Relaxed surfaces of Rh12GaSb11Se12 (P3)

Miller indices refer to the conventional cell with roughly a = 8.7 Å, c = 10.7 Å. A slab's termination, or an adsorbate's site, needn't be the most stable one. Unless it was free, the lattice is the bulk crystal's, which may come from another functional.

A (10-11) slab (2 Ga, 24 Rh, 22 Sb and 24 Se atoms), relaxed in r2SCAN+rVV10 with the first 36 atoms held:
72
Lattice="8.7369 0 0 4.3684 13.1384 0 0 0 25.1534" pbc="T T F"
Sb 1.078 0.041 10.274
Se 8.737 3.304 10.253
Sb 5.448 4.401 10.273
Se 4.368 7.723 10.28
Sb 9.814 8.797 10.271
Se 8.737 12.158 10.32
Rh 2.194 2.273 10.999
Rh 6.553 6.638 10.996
Rh 10.92 11.023 11.009
Rh 6.598 2.219 11.076
Rh 2.229 6.594 11.06
Rh 6.591 10.986 11.062
Se 7.652 0.038 11.791
Ga 4.368 1.085 11.775
Se 3.315 4.39 11.789
Sb 8.737 5.477 11.784
Se 7.674 8.793 11.783
Sb 4.368 9.877 11.798
Sb 1.112 2.229 13.356
Se 6.533 3.282 13.362
Sb 5.471 6.615 13.369
Se 10.923 7.673 13.372
Sb 9.84 10.998 13.37
Se 6.561 12.071 13.36
Rh 0 0.001 14.096
Rh 4.368 4.382 14.097
Rh 8.737 8.764 14.099
Rh 4.314 0.05 14.155
Rh 8.692 4.415 14.152
Rh 4.331 8.806 14.157
Sb 6.546 1.152 14.885
Se 3.258 2.23 14.855
Sb 2.188 5.54 14.895
Se 7.614 6.612 14.878
Sb 6.555 9.923 14.897
Se 11.997 10.989 14.896
Sb 0.946 2.242 7.207
Se 6.464 3.34 7.211
Sb 5.29 6.63 7.193
Se 10.827 7.721 7.21
Sb 9.652 11.007 7.213
Se 6.459 12.104 7.21
Rh 4.362 4.373 8.003
Rh 8.723 8.746 8.005
Rh 13.094 13.134 8.008
Rh 8.608 4.364 8.135
Rh 4.244 8.744 8.143
Rh 8.615 13.124 8.141
Se 3.198 2.218 8.634
Se 7.546 6.596 8.609
Se 11.915 10.983 8.607
Sb 6.506 1.159 8.695
Sb 2.141 5.535 8.671
Sb 6.512 9.927 8.68
Sb 1.07 0.098 16.481
Se 8.732 3.432 16.543
Sb 5.423 4.461 16.486
Sb 9.773 8.864 16.517
Se 4.336 7.767 16.563
Se 8.74 12.19 16.632
Rh 2.228 2.371 17.006
Rh 6.575 6.73 17.013
Rh 10.952 11.138 17.023
Rh 6.6 2.24 17.162
Rh 10.931 6.627 17.158
Rh 6.604 11.013 17.157
Ga 4.392 10.114 17.371
Se 7.609 0.116 17.939
Se 3.234 4.526 17.945
Sb 4.342 1.33 17.957
Sb 8.682 5.69 17.97
Se 7.549 8.904 17.96

A (10-11) slab (2 Ga, 24 Rh, 22 Sb and 24 Se atoms), relaxed in r2SCAN+rVV10 with the first 36 atoms held:
72
Lattice="8.7369 0 0 4.3684 13.1384 0 0 0 25.1701" pbc="T T F"
Sb 1.104 2.217 10.287
Se 6.561 3.29 10.277
Sb 5.48 6.587 10.273
Se 10.902 7.639 10.279
Sb 9.84 10.972 10.287
Se 6.554 12.03 10.289
Rh 4.368 4.359 11.014
Rh 8.737 8.739 11.014
Rh 4.368 13.121 11.016
Rh 4.331 0.025 11.074
Rh 8.683 4.407 11.072
Rh 4.323 8.773 11.069
Sb 6.555 1.142 11.814
Se 3.26 2.208 11.813
Sb 2.177 5.51 11.802
Se 7.626 6.588 11.772
Sb 6.557 9.898 11.812
Se 11.983 10.97 11.795
Sb 1.078 0.041 13.377
Se 8.737 3.304 13.356
Sb 5.448 4.401 13.376
Se 4.368 7.723 13.383
Sb 9.814 8.797 13.374
Se 8.737 12.158 13.423
Rh 2.194 2.273 14.102
Rh 6.553 6.638 14.099
Rh 10.92 11.023 14.112
Rh 6.598 2.219 14.179
Rh 2.229 6.594 14.162
Rh 6.591 10.986 14.165
Se 7.652 0.038 14.894
Ga 4.368 1.085 14.878
Se 3.315 4.39 14.892
Sb 8.737 5.477 14.886
Se 7.674 8.793 14.885
Sb 4.368 9.877 14.9
Se 4.46 7.6 7.207
Sb 10.003 8.711 7.207
Se 8.835 12.006 7.232
Sb 5.643 13.124 7.213
Se 8.824 3.307 7.279
Sb 5.672 4.381 7.257
Rh 2.202 2.241 8.02
Rh 6.595 6.645 8.025
Rh 10.936 10.979 8.015
Rh 6.692 2.243 8.155
Rh 2.302 6.601 8.171
Rh 6.685 10.99 8.152
Se 7.748 0 8.611
Se 3.363 4.387 8.617
Ga 8.796 5.422 8.646
Se 7.767 8.743 8.641
Sb 4.42 1.069 8.682
Sb 4.42 9.805 8.672
Sb 1.138 2.178 16.482
Se 6.534 3.215 16.523
Sb 5.494 6.563 16.492
Sb 9.842 10.958 16.491
Se 6.562 11.999 16.536
Se 10.922 7.596 16.562
Rh 4.322 4.295 17.033
Rh 8.692 8.672 17.025
Rh 13.067 13.048 17.029
Rh 4.308 0.034 17.119
Rh 8.688 4.393 17.153
Rh 4.333 8.784 17.163
Sb 6.55 0.942 17.895
Se 3.315 2.13 17.922
Se 12.038 10.887 17.949
Sb 2.204 5.337 17.971
Se 7.674 6.509 17.953
Sb 6.582 9.737 17.958

A (20-21) slab (3 Ga, 36 Rh, 33 Sb and 36 Se atoms), relaxed in r2SCAN+rVV10 with the first 45 atoms held:
108
Lattice="8.7369 0 0 4.3684 22.7755 0 0 0 25.5224" pbc="T T F"
Se 6.561 14.769 10.738
Sb 1.078 2.353 11.036
Sb 8.737 7.995 11.012
Sb 9.84 13.739 11.04
Rh 2.194 4.698 11.127
Rh 6.598 4.667 11.216
Rh 4.368 15.998 11.157
Rh 8.683 16.06 11.2
Se 3.315 6.95 11.313
Se 7.626 18.349 11.281
Se 4.368 1.383 11.357
Sb 10.914 17.319 11.603
Se 2.186 10.54 11.945
Ga 4.368 3.766 12.196
Sb 5.471 9.521 12.229
Sb 9.814 20.911 12.223
Rh 6.552 0.478 12.328
Rh 8.737 11.787 12.348
Rh 2.223 0.456 12.39
Rh 4.331 11.843 12.392
Se 7.652 2.762 12.496
Se 3.26 14.145 12.51
Se 4.368 19.879 12.524
Sb 6.555 13.119 12.801
Se 6.533 6.311 13.128
Sb 1.112 5.296 13.407
Sb 5.448 16.68 13.419
Sb 4.368 22.364 13.399
Rh 4.368 7.569 13.536
Rh 6.553 19.03 13.507
Rh 8.692 7.616 13.579
Rh 10.966 19.004 13.58
Se 7.614 9.928 13.682
Se 8.737 15.619 13.697
Se 7.674 21.316 13.679
Sb 2.188 8.901 13.989
Se 2.193 2.125 14.307
Sb 5.472 1.095 14.608
Sb 9.815 12.484 14.604
Sb 8.737 18.126 14.58
Rh 8.737 3.353 14.725
Rh 10.931 14.829 14.695
Rh 4.314 3.416 14.769
Se 3.258 5.704 14.849
Rh 6.598 14.798 14.784
Se 6.46 4.908 7.205
Sb 0.814 3.798 7.466
Sb 5.444 15.052 7.603
Se 7.752 8.667 7.659
Se 8.725 13.968 7.746
Rh 6.492 17.377 7.714
Rh 4.293 5.892 7.763
Se 7.953 19.185 7.825
Rh 8.588 6.194 7.888
Sb 2.152 7.196 8.134
Se 2.105 0.552 8.39
Sb 9.719 10.558 8.641
Sb 9.682 22.229 8.618
Rh 8.731 1.769 8.849
Se 3.152 4.064 8.845
Rh 10.823 13.095 8.793
Ga 8.358 16.195 8.791
Se 4.421 9.743 8.879
Rh 6.587 13.195 8.925
Se 3.176 15.32 8.939
Rh 4.252 1.751 8.984
Sb 6.504 3.061 9.189
Se 10.933 19.037 9.588
Sb 4.331 12.181 9.782
Sb 5.49 6.555 9.897
Rh 6.561 8.92 9.928
Sb 5.407 17.978 9.884
Rh 8.742 20.213 9.971
Se 11.941 22.584 10.022
Rh 2.253 8.873 10.053
Se 7.652 11.187 10.092
Se 8.747 5.52 10.171
Rh 4.279 20.296 10.163
Sb 6.546 21.573 10.347
Se 12.009 17.105 14.76
Se 4.394 11.48 15.002
Sb 6.532 4.634 15.13
Ga 4.394 13.941 15.232
Se 10.921 20.627 15.617
Rh 6.632 10.592 15.739
Sb 5.426 8.272 15.808
Rh 8.694 21.836 15.809
Rh 2.258 10.524 15.884
Sb 5.513 19.578 15.857
Rh 4.301 21.935 15.899
Se 7.61 12.891 16.042
Se 7.639 1.406 16.076
Se 8.776 7.309 16.125
Sb 2.18 0.403 16.3
Se 6.588 16.399 16.791
Rh 4.324 17.432 16.836
Rh 2.286 6.358 16.917
Sb 0.946 4.138 17.025
Rh 6.652 6.341 16.994
Sb 8.753 9.851 16.954
Sb 10.597 15.885 17.076
Rh 8.705 17.711 17.056
Se 7.719 19.965 17.249
Se 4.363 2.948 17.298
Se 3.296 8.71 17.271
Sb 11.012 18.824 17.66
Rh 2.275 2.24 18.048
Sb 4.436 5.508 18.043

A (10-10) slab (2 Ga, 24 Rh, 22 Sb and 24 Se atoms), relaxed in r2SCAN+rVV10 with the first 30 atoms held:
72
Lattice="8.7369 0 0 0 10.7409 0 0 0 29.5382" pbc="T T F"
Sb 5.471 1.355 11.639
Se 3.315 9.367 11.629
Rh 2.194 7.182 12.201
Rh 6.598 7.182 12.295
Se 7.614 2.222 12.873
Sb 1.078 4.94 12.894
Rh 8.692 0.008 13.545
Sb 2.188 1.355 13.505
Se 4.368 4.131 13.52
Ga 4.368 6.658 13.52
Rh 4.368 10.69 13.52
Se 6.533 9.367 13.552
Se 7.652 5.811 14.136
Sb 1.112 8.503 14.153
Rh 6.552 3.6 14.736
Rh 2.223 3.6 14.802
Sb 5.446 1.355 15.415
Se 3.258 9.367 15.378
Se 0 0.482 16.042
Sb 0 3.117 16.042
Rh 0 7.109 16.042
Sb 6.546 8.503 16.023
Se 2.193 5.811 16.055
Rh 4.314 7.182 16.062
Se 3.305 2.222 16.654
Sb 5.472 4.94 16.681
Rh 2.185 0.008 17.251
Rh 6.597 0.008 17.329
Se 7.629 5.811 17.934
Sb 1.08 8.503 17.949
Rh 2.077 3.456 7.293
Se 7.626 9.439 7.801
Sb 0.972 1.231 7.873
Se 4.411 0.504 8.386
Se 6.523 5.97 8.402
Sb 4.27 3.135 8.466
Sb 2.211 8.505 8.548
Rh 8.671 7.339 8.554
Rh 4.333 7.107 8.697
Se 7.611 2.188 9.091
Sb 1.029 4.934 9.054
Rh 6.549 10.738 9.673
Rh 2.254 0.029 9.761
Se 3.211 5.818 10.39
Sb 5.48 8.522 10.448
Sb 6.558 4.968 10.899
Se 2.189 2.239 11.035
Rh 8.732 3.533 10.976
Rh 4.331 3.614 11.003
Se 0.03 7.643 10.956
Sb 0.012 10.289 10.988
Sb 4.345 10.238 18.545
Se 6.525 2.211 18.616
Rh 4.343 3.523 18.59
Rh 8.685 3.598 18.623
Sb 2.185 4.946 18.572
Se 4.388 7.634 18.557
Sb 1.177 1.383 19.188
Se 7.675 9.403 19.165
Rh 6.595 7.218 19.801
Rh 2.234 7.2 19.876
Se 3.252 2.158 20.539
Sb 5.385 4.996 20.47
Ga 0.041 6.446 20.599
Rh 0.015 10.639 20.893
Rh 4.234 10.641 21.041
Sb 6.503 1.205 21.053
Se 8.69 3.991 21.159
Se 2.08 9.381 21.192
Se 3.554 6.363 21.848
Sb 5.401 8.398 21.753
Rh 6.624 3.53 22.117

A (10-12) slab (3 Ga, 36 Rh, 33 Sb and 36 Se atoms), relaxed in r2SCAN+rVV10 with the first 40 atoms held:
108
Lattice="8.7369 0 0 0 18.5571 0 0 0 27.1451" pbc="T T F"
Rh 4.323 6.201 11.216
Sb 1.103 8.535 11.212
Se 0 0.283 11.549
Se 6.554 9.532 11.567
Sb 5.448 1.31 11.934
Se 7.652 15.248 11.911
Rh 2.194 17.619 11.909
Rh 6.598 17.542 11.964
Ga 4.368 16.241 12.245
Sb 6.557 7.013 12.292
Se 3.246 8.03 12.633
Rh 4.368 10.318 12.616
Rh 8.699 10.339 12.684
Sb 5.472 12.668 12.674
Se 4.368 4.439 13.048
Se 2.193 13.682 13.022
Se 3.315 0.794 13.36
Rh 2.229 3.115 13.407
Rh 6.553 3.179 13.361
Sb 1.077 5.456 13.398
Sb 0 1.821 13.717
Sb 2.186 11.144 13.755
Se 7.629 12.15 14.109
Rh 0 14.445 14.072
Rh 4.314 14.47 14.144
Sb 1.112 16.792 14.116
Se 6.533 17.782 14.473
Se 0 8.608 14.564
Se 7.674 4.947 14.821
Rh 2.183 7.308 14.835
Rh 6.591 7.255 14.873
Sb 5.447 9.586 14.861
Sb 4.368 5.964 15.197
Sb 6.546 15.267 15.199
Rh 4.368 0.017 15.533
Se 3.258 16.294 15.53
Rh 8.692 0.031 15.596
Sb 5.471 2.365 15.591
Se 2.186 3.362 15.947
Se 4.368 12.67 15.929
Se 4.572 6.161 7.197
Se 2.277 15.801 7.251
Se 3.11 2.428 7.417
Sb 1.447 7.246 7.52
Rh 6.718 5.094 7.769
Rh 2.425 4.86 7.87
Sb 1.552 13.317 7.983
Ga 0.184 4.01 8.222
Se 7.806 14.319 8.214
Sb 1.154 0.518 8.315
Rh 0.111 16.56 8.301
Rh 4.265 16.49 8.545
Se 6.525 1.326 8.566
Se 0.09 10.435 8.676
Se 7.824 6.897 8.859
Sb 5.584 11.541 8.944
Rh 2.214 9.218 9.05
Rh 6.672 9.224 9.185
Sb 4.441 7.897 9.265
Sb 6.592 17.383 9.362
Rh 4.36 2.022 9.668
Se 3.279 18.322 9.75
Rh 8.627 2.117 9.812
Sb 5.42 4.38 9.796
Se 2.174 5.381 10.171
Se 4.39 14.719 10.166
Se 3.359 11.109 10.369
Rh 6.591 13.464 10.386
Rh 2.215 13.412 10.456
Sb 1.1 15.746 10.517
Sb 2.164 2.843 10.838
Sb 0.011 12.077 10.77
Rh 8.735 6.18 11.135
Se 7.59 3.923 11.205
Se 3.248 9.104 16.268
Rh 2.188 11.368 16.318
Rh 6.559 11.459 16.293
Sb 1.089 13.72 16.314
Sb 2.206 0.849 16.629
Ga 8.702 10.096 16.604
Se 7.649 1.844 16.891
Rh 8.699 4.105 16.974
Rh 4.335 4.146 17.081
Sb 1.105 6.487 17.121
Se 6.537 7.49 17.431
Se 0.006 16.84 17.5
Se 7.682 13.214 17.762
Rh 6.646 15.51 17.762
Rh 2.222 15.57 17.756
Sb 5.423 17.875 17.818
Sb 6.56 4.933 18.146
Sb 4.389 14.238 18.052
Rh 4.269 8.292 18.26
Rh 8.624 8.414 18.405
Se 3.268 5.948 18.504
Sb 5.438 10.631 18.504
Se 2.012 11.416 18.733
Rh 6.642 1.384 18.97
Se 4.347 2.379 19.011
Rh 2.256 1.068 19.129
Se 3.269 17.401 19.235
Sb 0.32 2.849 19.33
Sb 2.141 8.823 19.581
Rh 0.05 12.336 19.689
Sb 8.683 18.441 19.676
Rh 3.872 12.415 19.751
Se 7.608 10.147 19.901
Sb 1.782 14.228 19.945
